Relaxed structures from a DFT study of an adatom of In on free-standing monolayer phosphorene

They can include metastable forms and reference structures, such as a clean host or a free molecule. Learned potentials proposed many of the starting structures, and made any amorphous part.

A slab (InP144, charge -1), relaxed in r2SCAN+rVV10:
145
Lattice="19.7268 0 0 0 27.5215 0 0 0 18" pbc="T T F"
P 19.711 22.464 6.9
P 1.633 25.667 6.904
P 18.063 25.666 6.906
P 19.711 27.116 6.883
P 1.628 2.75 7.014
P 18.068 2.75 7.015
P 19.711 17.926 7.049
P 1.649 21.022 6.985
P 18.047 21.022 6.986
P 4.913 21.07 7.033
P 8.2 21.071 7.039
P 11.496 21.071 7.039
P 14.784 21.069 7.033
P 3.261 22.525 6.999
P 6.555 22.541 7.024
P 9.848 22.536 7.029
P 13.142 22.541 7.025
P 16.435 22.525 7
P 4.914 25.654 6.979
P 8.203 25.653 7.008
P 11.494 25.653 7.009
P 14.783 25.654 6.981
P 3.277 27.134 6.969
P 6.559 27.125 7.004
P 9.849 27.123 7.019
P 13.138 27.125 7.006
P 16.419 27.134 6.973
P 4.907 2.72 7.055
P 8.202 2.717 7.067
P 11.495 2.717 7.068
P 14.79 2.719 7.058
P 3.278 4.207 7.067
P 6.555 4.183 7.085
P 9.848 4.184 7.088
P 13.142 4.182 7.086
P 16.418 4.207 7.069
P 19.711 4.215 7.054
P 1.627 7.313 7.113
P 4.911 7.306 7.123
P 8.201 7.302 7.13
P 11.495 7.302 7.13
P 14.784 7.306 7.124
P 18.068 7.313 7.114
P 3.271 8.778 7.132
P 6.557 8.77 7.139
P 9.848 8.767 7.142
P 13.139 8.77 7.14
P 16.424 8.777 7.132
P 19.711 8.779 7.127
P 1.627 11.883 7.134
P 4.914 11.883 7.14
P 8.202 11.884 7.145
P 11.493 11.884 7.145
P 14.782 11.883 7.141
P 18.068 11.883 7.135
P 19.711 13.35 7.122
P 3.27 13.35 7.125
P 6.557 13.351 7.134
P 9.848 13.351 7.135
P 13.138 13.351 7.134
P 16.425 13.35 7.126
P 1.629 16.461 7.077
P 4.917 16.466 7.089
P 8.202 16.478 7.096
P 11.494 16.477 7.096
P 14.779 16.466 7.09
P 18.066 16.461 7.077
P 3.272 17.93 7.06
P 6.554 17.942 7.075
P 9.848 17.944 7.081
P 13.142 17.942 7.075
P 16.424 17.93 7.061
P 19.712 0.456 8.992
P 19.712 23.281 9.008
P 1.579 24.792 9.001
P 18.118 24.792 9.003
P 3.253 0.391 9.096
P 6.553 0.392 9.119
P 9.848 0.395 9.128
P 13.143 0.392 9.121
P 16.444 0.391 9.099
P 1.638 1.889 9.121
P 4.904 1.855 9.146
P 14.792 1.855 9.149
P 18.059 1.889 9.123
P 19.712 18.778 9.147
P 1.619 20.252 9.119
P 4.905 20.259 9.143
P 8.199 20.266 9.144
P 11.497 20.266 9.144
P 14.791 20.26 9.143
P 18.078 20.252 9.12
P 3.266 23.378 9.118
P 6.55 23.376 9.118
P 9.848 23.372 9.122
P 13.147 23.376 9.118
P 16.431 23.377 9.119
P 8.201 24.841 9.112
P 11.496 24.841 9.113
P 14.791 24.85 9.095
P 4.906 24.851 9.093
P 8.199 1.862 9.151
P 11.497 1.862 9.152
P 3.263 4.99 9.189
P 6.553 4.983 9.194
P 9.848 4.98 9.195
P 13.142 4.983 9.195
P 16.433 4.991 9.191
P 19.712 4.993 9.185
P 8.201 6.449 9.215
P 11.494 6.449 9.215
P 1.624 6.462 9.21
P 4.91 6.454 9.214
P 14.785 6.454 9.215
P 18.072 6.462 9.211
P 3.267 9.593 9.239
P 6.557 9.592 9.239
P 9.848 9.589 9.239
P 13.139 9.591 9.24
P 16.428 9.592 9.24
P 19.711 9.593 9.239
P 1.625 11.063 9.241
P 4.912 11.06 9.241
P 8.203 11.059 9.241
P 11.492 11.059 9.241
P 14.784 11.06 9.242
P 18.07 11.063 9.241
P 3.267 14.201 9.217
P 6.558 14.202 9.22
P 9.848 14.204 9.219
P 13.138 14.202 9.221
P 16.429 14.201 9.218
P 19.711 14.199 9.217
P 1.625 15.67 9.196
P 4.912 15.668 9.2
P 8.202 15.672 9.201
P 11.494 15.672 9.201
P 14.784 15.668 9.2
P 18.071 15.67 9.197
P 3.264 18.79 9.153
P 6.555 18.796 9.162
P 9.848 18.801 9.164
P 13.142 18.796 9.162
P 16.432 18.79 9.154
In 19.712 26.091 11.117

A slab (InP144, charge -1), relaxed in rev-vdW-DF2:
145
Lattice="19.8523 0 0 0 27.2467 0 0 0 18" pbc="T T F"
P 19.838 26.853 6.841
P 1.638 2.695 6.92
P 18.181 2.695 6.926
P 3.301 4.174 6.947
P 19.835 4.185 6.939
P 1.663 20.791 6.943
P 19.837 22.257 6.87
P 1.642 25.38 6.873
P 4.946 25.368 6.942
P 18.178 25.382 6.88
P 3.298 26.87 6.917
P 16.523 26.872 6.931
P 4.938 2.662 6.958
P 8.254 2.658 6.968
P 11.568 2.659 6.972
P 14.883 2.662 6.966
P 6.597 4.148 6.965
P 9.911 4.15 6.97
P 13.224 4.149 6.972
P 16.519 4.174 6.954
P 1.637 7.219 6.969
P 4.944 7.212 6.975
P 8.253 7.205 6.982
P 11.568 7.204 6.984
P 14.877 7.209 6.982
P 18.182 7.217 6.971
P 3.293 8.707 6.978
P 6.6 8.7 6.983
P 9.911 8.694 6.986
P 13.221 8.697 6.987
P 16.526 8.705 6.981
P 19.835 8.708 6.975
P 1.638 11.754 6.987
P 4.946 11.754 6.991
P 8.256 11.756 6.995
P 11.566 11.756 6.997
P 14.875 11.754 6.995
P 18.182 11.754 6.989
P 3.292 13.245 6.991
P 6.6 13.247 6.998
P 9.911 13.247 7
P 13.221 13.247 7.002
P 16.529 13.245 6.995
P 19.836 13.244 6.99
P 1.641 16.29 6.988
P 4.95 16.294 6.998
P 8.255 16.306 7.004
P 11.567 16.307 7.007
P 14.872 16.294 7.003
P 18.181 16.29 6.99
P 3.295 17.782 6.991
P 6.597 17.794 7.003
P 9.911 17.797 7.011
P 13.225 17.794 7.008
P 16.528 17.781 6.996
P 19.837 17.778 6.984
P 4.948 20.842 6.992
P 8.254 20.845 7.001
P 11.569 20.845 7.003
P 14.877 20.842 6.999
P 18.16 20.794 6.952
P 3.285 22.318 6.968
P 6.599 22.337 6.992
P 9.911 22.334 6.999
P 13.224 22.337 6.998
P 16.538 22.321 6.978
P 8.256 25.369 6.971
P 11.567 25.369 6.974
P 14.877 25.369 6.953
P 6.601 26.863 6.952
P 9.912 26.861 6.967
P 13.221 26.864 6.958
P 19.838 0.462 8.964
P 19.839 23.022 9.011
P 1.592 24.554 9.004
P 18.232 24.555 9.01
P 3.275 0.386 9.065
P 6.596 0.387 9.092
P 9.91 0.39 9.103
P 13.225 0.386 9.099
P 16.547 0.386 9.079
P 1.654 1.913 9.071
P 4.937 1.875 9.098
P 8.251 1.881 9.102
P 11.569 1.881 9.106
P 14.884 1.874 9.106
P 18.17 1.913 9.078
P 3.285 4.936 9.095
P 6.595 4.925 9.102
P 9.909 4.922 9.105
P 13.224 4.925 9.109
P 16.536 4.935 9.102
P 19.837 4.939 9.094
P 1.636 6.43 9.107
P 4.944 6.421 9.108
P 8.253 6.414 9.111
P 11.566 6.413 9.114
P 14.877 6.42 9.116
P 18.186 6.43 9.11
P 3.289 9.477 9.119
P 6.599 9.476 9.119
P 9.91 9.472 9.119
P 13.22 9.475 9.123
P 16.531 9.477 9.122
P 19.837 9.477 9.12
P 1.636 10.969 9.125
P 4.945 10.968 9.124
P 8.256 10.966 9.123
P 11.564 10.965 9.126
P 14.876 10.966 9.128
P 18.184 10.969 9.127
P 3.289 14.023 9.13
P 6.601 14.023 9.132
P 9.91 14.027 9.132
P 13.22 14.025 9.136
P 16.533 14.023 9.134
P 19.838 14.021 9.131
P 1.636 15.514 9.13
P 4.944 15.513 9.133
P 8.254 15.518 9.134
P 11.566 15.518 9.137
P 14.877 15.514 9.138
P 18.186 15.514 9.133
P 3.289 18.568 9.129
P 6.598 18.576 9.138
P 9.91 18.58 9.142
P 13.224 18.576 9.143
P 16.536 18.568 9.135
P 19.838 18.558 9.125
P 1.632 20.054 9.104
P 4.939 20.063 9.132
P 8.252 20.071 9.136
P 11.569 20.07 9.139
P 14.884 20.062 9.139
P 18.192 20.054 9.112
P 3.293 23.119 9.123
P 6.592 23.124 9.124
P 9.91 23.122 9.129
P 13.228 23.124 9.13
P 16.531 23.12 9.133
P 4.938 24.623 9.095
P 8.252 24.616 9.115
P 11.568 24.615 9.118
P 14.883 24.621 9.105
In 19.85 25.857 11.159
